Relaxed surfaces of NiRh3 (Pmmn)

Miller indices refer to the conventional cell with roughly a = 5.3 Å, b = 4.3 Å, c = 4.6 Å. A slab's termination, or an adsorbate's site, needn't be the most stable one. Unless it was free, the lattice is the bulk crystal's, which may come from another functional.

A (010) slab (4 Ni and 12 Rh atoms, net moment 8.3 μB), relaxed in RPBE:
16
Lattice="4.667 0 0 0 5.3939 0 0 0 20.8749" pbc="T T F"
Ni 3.114 0 7.228
Rh 0.777 1.347 7.203
Rh 3.086 2.697 7.215
Rh 0.777 4.047 7.203
Ni 1.54 2.697 9.348
Rh 1.595 0 9.353
Rh 3.884 1.34 9.356
Rh 3.884 4.054 9.356
Ni 3.127 0 11.527
Rh 0.783 1.357 11.519
Rh 3.072 2.697 11.522
Rh 0.783 4.037 11.519
Ni 1.553 2.697 13.647
Rh 1.581 0 13.66
Rh 3.89 1.35 13.672
Rh 3.89 4.044 13.672

A (010) slab with N added as an adsorbate (1 N, 8 Ni and 24 Rh atoms, net moment 15.6 μB), relaxed in RPBE with the first 16 atoms held:
33
Lattice="4.667 5.3939 0 -4.667 5.3939 0 0 0 20.8749" pbc="T T F"
Rh 0.777 1.347 5.953
Rh -1.581 2.697 5.965
Rh 0.777 4.047 5.953
Ni -1.553 5.394 5.978
Ni 3.114 5.394 5.978
Rh 0.777 6.741 5.953
Rh -1.581 8.091 5.965
Rh 0.777 9.441 5.953
Rh -0.783 1.34 8.106
Ni 1.54 2.697 8.098
Rh -0.783 4.054 8.106
Rh -3.072 5.394 8.103
Rh 1.595 5.394 8.103
Rh -0.783 6.734 8.106
Ni 1.54 8.091 8.098
Rh -0.783 9.448 8.106
Ni -1.547 5.394 10.25
Rh 0.788 1.344 10.269
Rh -1.589 2.704 10.273
Rh 0.772 4.037 10.272
Ni 3.122 5.394 10.287
Rh 0.772 6.751 10.272
Rh -1.589 8.084 10.273
Rh 0.788 9.444 10.269
Rh -0.789 1.344 12.43
Ni 1.517 2.739 12.375
Rh 1.621 5.394 12.395
Ni 1.517 8.049 12.375
Rh -0.789 9.444 12.43
Rh -0.771 3.991 12.507
Rh -3.154 5.394 12.516
Rh -0.771 6.796 12.507
N -1.549 5.394 13.523

A (010) slab with O added as an adsorbate (8 Ni, 1 O and 24 Rh atoms, net moment 15.4 μB), relaxed in RPBE with the first 16 atoms held:
33
Lattice="4.667 5.3939 0 -4.667 5.3939 0 0 0 20.8749" pbc="T T F"
Rh 0.777 1.347 5.953
Rh -1.581 2.697 5.965
Rh 0.777 4.047 5.953
Ni -1.553 5.394 5.978
Ni 3.114 5.394 5.978
Rh 0.777 6.741 5.953
Rh -1.581 8.091 5.965
Rh 0.777 9.441 5.953
Rh -0.783 1.34 8.106
Ni 1.54 2.697 8.098
Rh -0.783 4.054 8.106
Rh -3.072 5.394 8.103
Rh 1.595 5.394 8.103
Rh -0.783 6.734 8.106
Ni 1.54 8.091 8.098
Rh -0.783 9.448 8.106
Ni -1.548 5.394 10.249
Rh 0.791 1.34 10.267
Rh -1.59 2.701 10.272
Rh 0.768 4.035 10.27
Ni 3.118 5.394 10.278
Rh 0.768 6.753 10.27
Rh -1.59 8.086 10.272
Rh 0.791 9.447 10.267
Rh -0.777 1.347 12.42
Ni 1.515 2.738 12.371
Rh 1.614 5.394 12.387
Ni 1.515 8.05 12.371
Rh -0.777 9.441 12.42
Rh -0.782 3.999 12.491
Rh -3.146 5.394 12.505
Rh -0.782 6.789 12.491
O -1.552 5.394 13.677

A (010) slab with O added as an adsorbate (8 Ni, 1 O and 24 Rh atoms, net moment 14 μB), relaxed in RPBE with the first 16 atoms held:
33
Lattice="4.667 5.3939 0 -4.667 5.3939 0 0 0 20.8749" pbc="T T F"
Rh 0.777 1.347 5.953
Rh -1.581 2.697 5.965
Rh 0.777 4.047 5.953
Ni -1.553 5.394 5.978
Ni 3.114 5.394 5.978
Rh 0.777 6.741 5.953
Rh -1.581 8.091 5.965
Rh 0.777 9.441 5.953
Rh -0.783 1.34 8.106
Ni 1.54 2.697 8.098
Rh -0.783 4.054 8.106
Rh -3.072 5.394 8.103
Rh 1.595 5.394 8.103
Rh -0.783 6.734 8.106
Ni 1.54 8.091 8.098
Rh -0.783 9.448 8.106
Rh 0.783 1.355 10.257
Rh -1.604 2.697 10.288
Rh 0.783 4.038 10.257
Ni -1.535 5.404 10.284
Ni 3.132 5.384 10.284
Rh 0.781 6.747 10.268
Rh -1.578 8.091 10.272
Rh 0.781 9.435 10.268
Rh -0.769 1.335 12.404
Ni 1.505 2.697 12.377
Rh -0.769 4.059 12.404
Rh 1.634 5.33 12.396
Rh -3.033 5.458 12.396
Rh -0.754 6.712 12.515
Ni 1.614 8.091 12.508
Rh -0.754 9.469 12.515
O 0.138 8.091 13.636

A (010) slab with O added as an adsorbate (8 Ni, 1 O and 24 Rh atoms, net moment 15.1 μB), relaxed in RPBE with the first 16 atoms held:
33
Lattice="4.667 5.3939 0 -4.667 5.3939 0 0 0 20.8749" pbc="T T F"
Rh 0.777 1.347 5.953
Rh -1.581 2.697 5.965
Rh 0.777 4.047 5.953
Ni -1.553 5.394 5.978
Ni 3.114 5.394 5.978
Rh 0.777 6.741 5.953
Rh -1.581 8.091 5.965
Rh 0.777 9.441 5.953
Rh -0.783 1.34 8.106
Ni 1.54 2.697 8.098
Rh -0.783 4.054 8.106
Rh -3.072 5.394 8.103
Rh 1.595 5.394 8.103
Rh -0.783 6.734 8.106
Ni 1.54 8.091 8.098
Rh -0.783 9.448 8.106
Rh 0.782 1.354 10.265
Rh -1.596 2.685 10.272
Rh 0.779 4.04 10.267
Ni -1.56 5.394 10.287
Ni 3.122 5.394 10.283
Rh 0.779 6.748 10.267
Rh -1.596 8.103 10.272
Rh 0.782 9.434 10.265
Ni 1.588 2.756 12.381
Rh -0.801 4.045 12.407
Rh 1.526 5.394 12.415
Rh -0.801 6.742 12.407
Ni 1.588 8.032 12.381
Rh -0.771 1.39 12.508
Rh -3.082 5.394 12.524
Rh -0.771 9.398 12.508
O 4.657 5.394 13.731
